Relaxed structures: amorphous As20Se41Te39

A learned potential made each cell by melting and quenching, and DFT then relaxed it at 0 K.

A cell of the glass, with its volume free (As20Se41Te39), relaxed in r2SCAN+rVV10:
100
Lattice="14.7516 0 0 0 14.7516 0 0 0 14.7516" pbc="T T T"
As 9.101 9.49 0.011
Te 12.267 2.541 0.143
As 0.972 11.3 0.13
Se 4.61 12.574 0.404
Te 1.104 13.926 0.586
Se 7.229 8.093 0.702
As 9.89 12.938 0.935
As 6.785 11.774 1.154
Te 2.231 3.506 1.295
Se 7.705 13.972 1.498
Te 2.749 6.376 1.568
Te 7.756 2.875 1.752
Se 14.515 3.922 1.926
Te 13.845 8.028 1.929
Te 13.891 10.859 1.885
Se 9.611 10.724 2.061
As 13.813 1.627 2.26
Se 11.505 5.542 2.443
Te 3.137 9.397 2.362
Se 11.381 13.639 2.719
Te 2.779 14.383 2.746
As 10.551 1.142 2.78
As 10.541 7.731 2.79
Te 5.41 5.737 3.338
Te 5.405 2.936 3.381
Te 5.637 9.068 3.478
Se 12.308 2.063 4.143
Se 8.817 6.775 4.202
As 10.142 4.799 4.314
Se 8.728 0.93 4.426
Se 11.984 8.826 4.416
Te 2.469 3.546 4.499
Te 1.186 1.02 4.574
Se 6.092 12.164 4.822
Te 1.47 8.988 5.009
Se 14.054 13.145 5.021
Se 0.482 6.538 5.121
Se 2.599 11.684 5.393
Se 4.893 6.123 5.866
Te 5.889 14.484 5.879
As 4.795 8.546 5.952
Se 9.451 11.651 6.081
Se 11.668 5.154 6.182
Te 9.431 2.467 6.313
As 12.377 7.441 6.435
Se 7.152 8.906 6.458
Te 12.313 14.344 6.67
As 7.179 11.327 6.835
As 0.812 12.46 6.759
Se 1.987 3.653 7.119
Te 14.316 10.073 7.061
As 1.514 6.044 7.257
Se 10.259 8.157 7.539
Te 3.777 14.132 7.739
As 10.569 10.593 7.941
Se 6.085 2.108 8.043
Te 3.864 11.392 7.952
Te 9.574 0.446 8.274
Se 14.229 5.621 8.469
Se 12.926 13.105 8.81
Se 4.663 8.093 8.917
Te 4.859 4.031 9.188
Se 1.296 0.666 9.5
Se 13.128 2.079 9.452
Te 0.613 9.669 9.591
Se 8.87 10.743 9.618
Te 7.225 7.585 9.677
Se 7.042 13.553 9.842
As 5.569 0.717 10.015
Te 10.643 2.247 10.055
Te 7.307 4.754 10.305
As 13.865 0.006 10.405
Te 13.973 7.384 10.449
Te 10.126 7 10.475
As 3.007 7.634 10.604
Te 5.416 11.61 10.602
Te 10.691 9.651 11.381
Se 7.227 1.73 11.647
Se 3.703 13.308 11.734
Te 2.311 1.198 11.837
Se 12.739 4.828 11.788
Se 4.05 5.972 11.941
Se 3.224 9.663 11.967
Te 11.073 14.145 11.995
Te 0.38 4.215 12.305
Te 6.265 7.115 12.761
Se 14.538 11.903 12.797
As 5.579 2.972 12.913
Se 9.74 6.061 12.921
Se 12.661 8.444 12.996
Se 0.12 1.777 13.126
Te 12.043 11.935 13.432
As 5.456 13.951 13.371
As 12.004 6.254 13.702
Se 7.903 11.34 13.745
Te 10.112 0.991 14.04
Te 4.879 9.097 14.019
Se 4.613 1.244 14.345
Se 6.912 4.23 14.511
Te 0.755 7.44 14.546

A cell of the glass, with its volume free (As20Se41Te39), relaxed in r2SCAN+rVV10:
100
Lattice="14.7972 0 0 0 14.7972 0 0 0 14.7972" pbc="T T T"
Se 4.03 13.855 0.155
Te 0.59 2.978 0.294
Se 4.794 9.771 0.428
Te 13.127 12.55 0.585
Te 10.183 3.96 1.043
As 1.444 5.35 1.29
Te 4.064 5.28 1.374
Te 12.881 6.098 1.622
As 2.148 13.922 1.648
Se 8.637 2.037 1.694
Se 8.818 6.009 1.654
Te 7.059 9.598 1.673
As 1.362 8.401 1.911
Se 13.747 8.484 1.945
Te 5.863 13.991 1.926
Te 11.435 14.283 1.974
As 4.897 1.682 2.112
Te 9.287 12.419 2.135
Se 1.283 10.805 2.172
Te 13.513 2.611 2.293
Se 10.414 8.807 2.304
Se 2.649 1.195 2.859
As 7.043 4.175 3.487
Se 14.051 0.516 3.606
Se 0.859 5.337 3.666
As 9.771 6.983 3.745
As 11.577 10.406 3.684
As 3.972 6.397 3.783
Se 11.865 5.852 4.026
Se 5.624 2.357 4.278
Te 4.871 10.144 4.266
Se 9.632 11.591 4.533
Se 6.194 6.159 4.63
Te 1.401 10.981 4.763
Se 2.744 4.622 4.855
Te 3.922 12.753 4.918
Te 10.669 2.76 4.977
Se 14.032 12.434 4.963
Te 9.936 0.117 5.11
Se 6.434 13.697 5.218
Se 8.548 4.127 5.422
Te 12.285 8.911 5.765
Te 0.726 0.98 5.874
Te 6.574 9.859 6.38
Te 3.545 1.561 6.655
Se 14.68 3.217 6.668
Se 2.267 8.2 7.109
Te 6.365 0.248 7.365
Te 13.264 12.874 7.389
Te 11.432 10.697 7.63
Te 2.807 12.375 7.585
Te 9.178 14.246 7.696
As 0.43 9.618 7.778
Te 12.718 2.225 8.15
Se 9.276 7.452 8.204
As 1.179 6.37 8.35
As 5.042 9.119 8.43
Te 10.592 5.291 8.625
Se 5.52 6.75 8.603
Se 13.936 7.695 8.606
Se 2.81 1.261 9.073
As 2.866 3.698 9.42
Se 7.137 9.656 9.611
Te 5.197 13.32 9.614
Te 8.639 3.764 9.832
Se 11.48 13.277 9.803
As 7.485 7.269 9.923
Te 10.561 0.96 10.037
Se 0.551 10.153 10.168
Te 1.282 12.56 10.222
Te 14.436 1.49 10.395
Se 2.169 6.615 10.512
Te 0.764 4.36 10.857
Se 4.588 3.601 11.106
Se 6.386 0.263 11.22
Te 12.139 5.886 11.432
Se 3.739 9.646 11.521
Se 9.781 9.968 11.465
As 12.158 10.401 11.574
As 8.305 13.769 11.828
Te 3.655 12.158 11.856
Te 12.332 1.646 12.216
Se 2.222 0.665 12.28
Te 12.185 12.952 12.397
As 9.447 3.936 12.481
Se 9.878 6.295 12.523
Se 5.544 6.88 12.603
As 14.488 8.235 12.759
As 5.804 9.103 12.94
Te 3.456 2.69 13.201
Se 7.167 12.148 13.221
Se 7.219 3.812 13.379
Se 13.922 6.036 13.506
Se 9.207 0.455 13.553
As 9.261 10.941 13.594
Se 12.715 9.549 13.762
Te 1.88 8.776 14.141
As 7.29 1.621 14.435
Se 8.359 8.853 14.353
Te 0.425 14.229 14.367

A cell of the glass, with its volume free (As20Se41Te39), relaxed in r2SCAN+rVV10:
100
Lattice="14.7795 0 0 0 14.7795 0 0 0 14.7795" pbc="T T T"
As 9.849 8.188 0.219
Te 1.123 11.977 0.199
Te 1.101 4.055 0.361
Se 11.433 6.37 0.438
Te 4.286 6.651 0.352
As 11.792 13.18 0.431
Te 5.655 14.632 0.443
As 6.728 3.473 0.679
Te 8.226 11.532 0.722
Se 7.788 7.118 0.917
Te 13.618 0.974 1.148
Se 2.21 9.457 1.23
Se 12.399 10.226 1.338
Se 1.926 0.639 1.54
Se 5.114 2.01 1.725
Se 4.748 12.976 2.098
As 2.298 13.202 2.289
Te 9.107 3.746 2.528
Se 10.45 13.327 2.559
Te 10.597 10.719 2.881
Te 14.21 4.286 3.077
Te 10.81 1.747 3.168
Se 5.663 5.024 3.235
Te 3.131 5.318 3.219
Te 13.756 7.014 3.246
Te 11.018 6.6 3.297
As 1.816 8.979 3.55
Te 6.535 7.758 3.95
Se 3.748 10.344 3.959
Te 14.074 12.477 4.145
Se 6.877 1.337 4.435
Se 14.752 10.098 4.724
Se 7.108 10.298 4.905
Se 3.599 1.281 5.005
Se 1.022 13.897 5.337
As 1.496 2.436 5.383
Se 13.18 3.764 5.578
As 5.353 2.776 5.726
Te 10.244 2.589 5.943
Te 2.397 4.876 5.879
Se 8.415 0.706 6.082
Se 4.798 12.827 6.135
As 3.159 11.097 6.155
Se 7.748 5.049 6.268
Te 11.082 6.705 6.332
Te 5.806 6.768 6.443
Se 11.844 9.166 6.472
Se 10.742 12.347 6.5
As 13.657 5.89 6.587
Se 12.704 0.364 7.24
As 6.696 9.613 7.179
As 9.849 10.263 7.358
Se 4.26 9.416 7.522
As 0.212 14.426 7.614
Se 1.155 1.866 7.73
Se 6.28 1.944 7.89
Se 3.77 13.956 7.991
Se 7.215 11.807 8.333
Se 10.009 3.59 8.471
Se 1.095 9.221 8.524
As 11.609 13.367 8.49
As 8.034 4.954 8.659
Se 13.547 5.401 8.933
Se 9.116 7.155 9.092
Te 1.449 5.147 9.158
Se 9.636 14.631 9.167
Se 4.426 5.318 9.299
Te 13.585 9.969 9.407
As 2.839 12.266 9.413
Te 4.471 2.786 9.522
Se 10.368 10.426 9.726
Te 7.008 8.282 10.067
As 1.136 7.511 10.244
As 8.06 10.81 10.328
Te 11.952 2.835 10.598
Te 2.044 14.427 10.73
Te 4.846 11.446 10.937
Te 3.598 7.625 11.197
Te 10.503 0.469 11.494
Te 5.999 14.503 11.458
Te 6.721 2.442 11.647
Te 10.536 5.031 11.685
Se 13.959 10.591 11.873
Se 14.11 2.674 12.071
Te 13.253 13.062 12.237
Se 14.092 6.293 12.497
Te 3.027 10.039 12.515
Se 9.219 8.007 12.663
Se 3.793 14.616 12.716
Te 5.274 4.589 13.43
As 6.928 7.78 13.491
Te 10.129 11.926 13.541
As 2.109 6.131 13.668
As 13.617 4.311 13.789
Te 0.479 14.558 13.942
Se 8.034 1.976 14.005
Te 6.141 10.297 14.172
Te 0.434 8.005 14.334
Te 9.942 4.256 14.42
Se 11.353 0.731 14.63

A cell of the glass, with its volume free (As20Se41Te39), relaxed in r2SCAN+rVV10:
100
Lattice="14.6486 0 0 0 14.6486 0 0 0 14.6486" pbc="T T T"
Se 13.5 4.562 0.487
Se 9.485 5.97 0.55
Se 12.433 11.208 0.47
Se 5.408 12.056 0.658
Se 1.164 13.192 0.882
Te 3.874 8.159 1.045
As 12.233 2.604 1.136
Te 11.578 7.295 1.179
Se 7.76 2.802 1.381
As 13.642 14.065 1.607
Te 10.225 9.734 1.756
Se 0.094 8.827 1.88
Te 7.834 0.251 2.087
Te 2.53 5.134 2.068
Se 14.18 1.704 2.179
Se 10.884 3.622 2.925
As 4.692 2.328 3.098
As 2.165 8.645 3.142
Te 4.987 5.891 3.198
Te 10.15 14.24 3.303
Se 8.497 8.631 3.374
Se 1.954 11.02 3.506
Se 13.623 13.12 3.832
As 1.25 3.8 3.938
Te 5.788 0.125 4.046
Se 2.527 1.711 3.983
Se 5.167 9.864 4.135
Se 13.48 6.005 4.221
Te 12.073 9.875 4.587
Se 5.275 3.871 4.84
As 3.809 11.716 4.825
Se 8.417 5.751 4.94
Te 12.203 3.771 5.05
As 14.485 0.236 5.312
Te 9.897 7.83 5.422
Te 7.235 10.422 5.643
Se 8.167 2.356 5.711
Se 2.069 4.939 5.889
Te 10.521 1.328 6.051
Se 0.769 8.383 6.055
Te 10.256 11.613 6.08
Se 1.957 13.957 6.109
As 14.611 6.125 6.324
Se 13.107 13.743 6.965
Te 13.244 9.318 7.098
Te 8.443 4.556 7.204
Se 8.462 13.61 7.267
Te 3.354 10.876 7.37
As 0.982 12.245 7.47
Te 6.056 12.222 7.561
Te 6.246 7.917 7.732
Te 5.716 1.27 7.858
Te 0.098 2.437 7.946
Te 5.076 5.354 8.171
Se 2.994 6.955 8.297
As 2.689 2.729 8.457
Se 8.548 7.248 8.488
Se 11.128 1.874 8.567
Se 11.488 5.897 8.585
Te 10.304 10.287 8.789
As 13.713 0.237 9.085
Se 3.677 0.661 9.281
Se 0.914 13.329 9.644
Te 7.569 2.222 9.666
Te 8.959 14.163 9.72
As 11.695 3.98 9.846
Te 13.756 7.506 9.846
Te 11.478 12.549 9.789
Te 1.155 9.425 10.284
Te 5.097 9.392 10.394
Se 2.347 3.988 10.502
As 3.145 7.606 10.607
Se 9.623 4.249 11.158
Te 5.867 5.653 11.167
As 4.41 3.392 11.59
Se 9.748 7.422 11.726
Se 10.183 9.762 11.664
Se 5.938 13.42 11.691
Se 10.759 0.871 11.907
Te 7.669 11.385 11.913
Se 1.921 1.052 12.422
Te 13.979 1.302 12.532
Te 13.528 4.041 12.559
Te 13.031 7.229 12.585
Se 3.837 10.287 12.586
Te 0.837 12.804 13.036
As 10.092 2.853 13.072
Te 13.834 10.445 13.085
Se 0.822 6.987 13.42
Te 7.531 2.288 13.546
As 4.319 13.242 13.472
Se 6.422 6.288 13.738
Te 11.29 13.381 13.698
Se 3.603 4.082 13.769
As 8.432 7.615 13.787
As 5.526 9.905 14.213
Te 8.739 12.624 14.164
As 1.255 9.15 14.433
As 2.657 1.968 14.538
Se 4.746 0.734 14.633

A cell of the glass, with its volume free (As20Se41Te39), relaxed in r2SCAN+rVV10:
100
Lattice="14.7584 0 0 0 14.7584 0 0 0 14.7584" pbc="T T T"
Se 3.802 10.751 0.144
As 12.572 0.54 0.2
As 13.259 9.335 0.559
Se 1.711 13.909 0.662
Se 10.812 4.335 0.806
Te 0.607 5.961 0.787
Se 13.747 2.494 1.042
Te 3.005 2.613 1.018
Se 5.216 14.022 1.199
Se 10.399 0.464 1.271
Se 5.783 7.992 1.305
As 1.807 11.563 1.253
As 6.698 1.149 1.487
As 9.228 6.037 1.454
Se 12.056 7.493 1.473
Te 7.779 11.269 1.456
Se 13.359 13.443 1.543
Se 7.506 4.396 1.592
As 4.596 5.892 1.866
As 3.283 0.221 2.241
As 11.055 13.108 2.237
Te 2.319 6.993 2.672
Se 13.948 10.163 2.78
Te 8.361 9.172 3.154
Se 5.772 1.946 3.475
As 13.472 2.471 3.452
Se 2.477 12.01 3.593
Se 12.66 4.792 3.727
Se 0.978 3.059 4.016
As 7.271 4.52 4.051
Se 5.369 6.073 4.136
Se 9.173 6.141 4.408
Te 12.474 8.786 4.373
Te 4.168 10.343 4.427
Se 11.555 13.696 4.548
Te 10.021 2.394 4.631
Te 6.451 11.955 4.659
Te 10.183 10.179 4.974
Te 9.221 14.533 5.131
Te 1.441 0.875 5.403
Se 13.955 5.583 5.578
Te 5.25 14.26 5.793
Te 2.11 7.668 6.066
Te 14.592 11.304 6.112
Te 3.384 5.157 6.477
Te 13.677 0.418 6.708
Te 11.773 2.58 6.745
Se 6.853 8.179 6.716
As 9.306 5.504 6.769
Se 4.502 2.377 6.896
Se 6.952 4.951 7.074
Se 12.522 6.649 7.15
As 6.819 2.522 7.25
Te 1.338 13.192 7.537
As 9.003 7.823 7.705
As 5.996 10.083 7.947
Te 12.625 10.921 8.055
Te 4.306 13.095 8.151
Te 2.716 9.172 8.348
Se 1.677 4.75 8.405
Te 11.316 13.428 8.382
Te 8.307 11.259 8.531
Te 14.499 2.276 8.874
Te 7.061 13.7 9.094
As 12.166 5.245 9.162
Te 9.673 2.463 9.675
Se 8.563 6.625 9.807
Se 3.336 1.559 9.903
Te 6.901 2.262 9.945
As 4.211 7.592 9.858
As 3.346 4.081 10
Te 14.37 8.52 10.181
Se 5.911 9.261 10.203
Se 10.809 6.833 10.393
Se 13.985 6.012 10.586
Se 10.888 10.191 10.699
Te 0.688 12.005 10.76
Te 12.288 13.825 10.921
Se 3.056 11.128 11.174
Te 13.73 2.572 11.527
As 10.297 12.286 11.737
Se 6.695 14.03 11.711
Se 2.044 4.474 11.976
Se 3.386 7.963 12.129
As 12.736 9.315 12.085
Te 2.828 1.03 12.316
Te 10.115 3.034 12.386
Se 0.256 0.674 12.621
Te 7.943 4.678 12.768
Se 14.102 11.185 12.82
Se 6.216 12.019 12.783
Te 4.105 5.625 12.978
As 3.833 12.409 13.139
Se 8.994 6.864 13.706
Te 6.466 7.874 13.659
Se 11.001 11.736 13.977
Te 12.233 5.921 14.119
Te 5.243 2.402 14.228
Se 9.06 10.37 14.178
Se 0.395 8.141 14.274

A cell of the glass, with its volume free (As20Se41Te39), relaxed in r2SCAN+rVV10:
100
Lattice="14.7675 0 0 0 14.7675 0 0 0 14.7675" pbc="T T T"
As 12.081 11.427 0.023
Te 7.634 9.352 0.388
Te 4.556 10.702 0.356
Se 2.037 11.311 0.373
As 8.884 11.689 0.449
As 1.876 5.943 0.579
Te 7.497 0.451 0.713
Se 4.227 6.728 0.736
Te 4.214 2.912 0.792
Te 10.652 0.441 0.856
Se 13.978 12.038 1.379
As 1.634 9.261 1.534
As 11.523 3.575 1.614
Se 1.285 0.788 1.783
Te 7.531 5.797 1.782
Se 12.608 5.746 2.002
Se 10.693 11.136 1.954
Se 7.408 12.773 1.957
Se 14.346 10.07 2.634
Te 4.724 1.036 2.873
Se 1.318 6.225 2.929
Te 8.308 8.412 2.892
As 14.396 4.488 3.025
Te 11.035 14.478 3.429
Te 7.292 1.953 3.469
Se 9.924 3.663 3.456
Te 0.922 13.99 3.7
Se 5.168 5.375 4.033
Te 6.175 10.503 4.286
Te 3.839 12.064 4.36
Se 2.923 2.236 4.494
Te 11.817 2.183 4.549
Te 3.734 7.33 4.762
Te 11.082 6.98 5.122
Se 8.766 11.505 5.079
Te 1.541 10.334 5.38
As 12.117 9.419 5.543
As 4.694 3.463 5.61
Te 13.867 4.855 5.635
Te 14.233 0.451 5.699
Se 6.073 14.515 5.792
Se 14.298 8.495 5.858
Se 7.378 7.643 6.214
As 5.317 8.847 6.307
Te 1.041 3.062 6.555
As 7.263 1.584 6.826
Se 9.286 0.22 6.869
Se 9.033 4.623 7.028
As 6.796 5.473 7.148
Se 3.341 4.429 7.256
Te 9.819 11.789 7.289
As 10.076 6.791 7.549
Se 11.24 9.654 7.801
Se 13.837 12.054 7.845
Te 4.667 13.644 7.793
Se 2.35 10.078 7.886
Se 1.068 6.697 8.023
Se 10.808 1.416 8.199
Te 0.941 13.75 8.152
As 0.35 8.886 8.725
Se 5.821 11.505 8.71
Te 12.144 6.18 9.074
Te 6.289 1.016 9.26
Te 4.615 7.839 9.319
Se 2.434 1.978 9.807
Te 6.626 5.984 9.769
As 12.522 12.275 9.869
As 2.371 6.457 10.047
Te 7.793 11.903 10.247
As 9.556 0.969 10.268
Se 8.008 2.781 10.336
Te 2.325 12.386 10.268
Se 13.368 14.448 10.448
Te 8.719 8.336 10.678
Se 14.505 3.976 10.816
As 4.347 2.817 11.012
Se 1.316 8.399 10.96
Te 10.359 6.202 11.272
Se 13.8 10.993 11.493
Se 10.169 10.285 11.845
Se 11.062 1.924 11.891
As 1.205 2.382 11.894
As 12.27 9.143 11.933
Se 4.962 0.754 12.215
As 11.86 14.485 12.318
Te 1.242 13.486 12.515
Te 4.678 9.762 12.57
Se 6.846 12.374 12.604
Se 2.889 3.943 12.671
Se 13.458 4.6 12.863
Se 8.206 14.317 13.021
Te 4.787 6.962 13.071
Te 3.186 0.255 13.949
Se 12.559 9.124 14.331
Se 10.192 4.051 14.388
Te 13.457 0.311 14.464
Se 0.802 7.89 14.49
Te 14.555 3.066 14.571
Te 6.754 3.412 14.651
Te 9.499 6.49 14.653
